Relaxed crystal structures

V2O5 (P4/n), relaxed in r2SCAN+rVV10:
{"group": "P4/n", "origin": 2, "cell": {"a": 6.452, "c": 4.103}, "sites": [["V", "2c", 0.25, 0.25, 0.3588], ["V", "2b", 0.25, 0.75, 0.5], ["O", "2c", 0.25, 0.25, 0.7448], ["O", "8g", 0.2805, 0.5332, 0.2654]]}

V2O5 (Pnma), relaxed in r2SCAN+rVV10:
{"group": "Pnma", "cell": {"a": 7.782, "b": 6.464, "c": 7.291}, "sites": [["V", "4c", 0.1665, 0.25, 0.2437], ["V", "4c", 0.8829, 0.25, 0.8676], ["O", "4c", 0.7051, 0.25, 0.0038], ["O", "4c", 0.0547, 0.25, 0.0099], ["O", "8d", 0.1158, 0.5308, 0.2636], ["O", "4c", 0.3583, 0.25, 0.1726]]}

V2O5 (Cc), relaxed in r2SCAN+rVV10:
{"group": "Cc", "cell": {"a": 7.604, "b": 7.147, "c": 7.769, "beta": 121.91}, "sites": [["V", "4a", 0, 0.5192, 0.043], ["V", "4a", 0.0032, 0.1131, 0.25], ["O", "4a", 0.0019, 0.5863, 0.2376], ["O", "4a", -0.0179, 0.2618, 0.0667], ["O", "4a", 0.022, 0.2479, 0.4379], ["O", "4a", 0.2187, 0.9754, 0.3425], ["O", "4a", 0.7828, 0.9825, 0.1445]]}

V2O5 (P42/mbc), relaxed in r2SCAN+rVV10:
{"group": "P4_2/mbc", "cell": {"a": 9.214, "c": 9.093}, "sites": [["V", "4b", 0, 0, 0.25], ["V", "4d", 0, 0.5, 0.25], ["V", "8h", 0.2474, 0.1054, 0], ["O", "8h", 0.317, 0.2609, 0], ["O", "16i", 0.1007, 0.1132, 0.1423], ["O", "16i", 0.3503, -0.0003, 0.1406]]}

V2O5 (P4), relaxed in r2SCAN+rVV10:
{"group": "P4", "cell": {"a": 8.96, "c": 4.224}, "sites": [["V", "1a", 0, 0, 0.36], ["V", "1b", 0.5, 0.5, 0.1659], ["V", "2c", 0, 0.5, 0.8168], ["V", "4d", 0.251, 0.2518, 0.4933], ["O", "1a", 0, 0, 0.7342], ["O", "1b", 0.5, 0.5, 0.7905], ["O", "2c", 0, 0.5, 0.1921], ["O", "4d", 0.1653, 0.1202, 0.2637], ["O", "4d", 0.6661, 0.6175, 0.2594], ["O", "4d", 0.1663, 0.6184, 0.7233], ["O", "4d", 0.8812, 0.665, 0.7241]]}
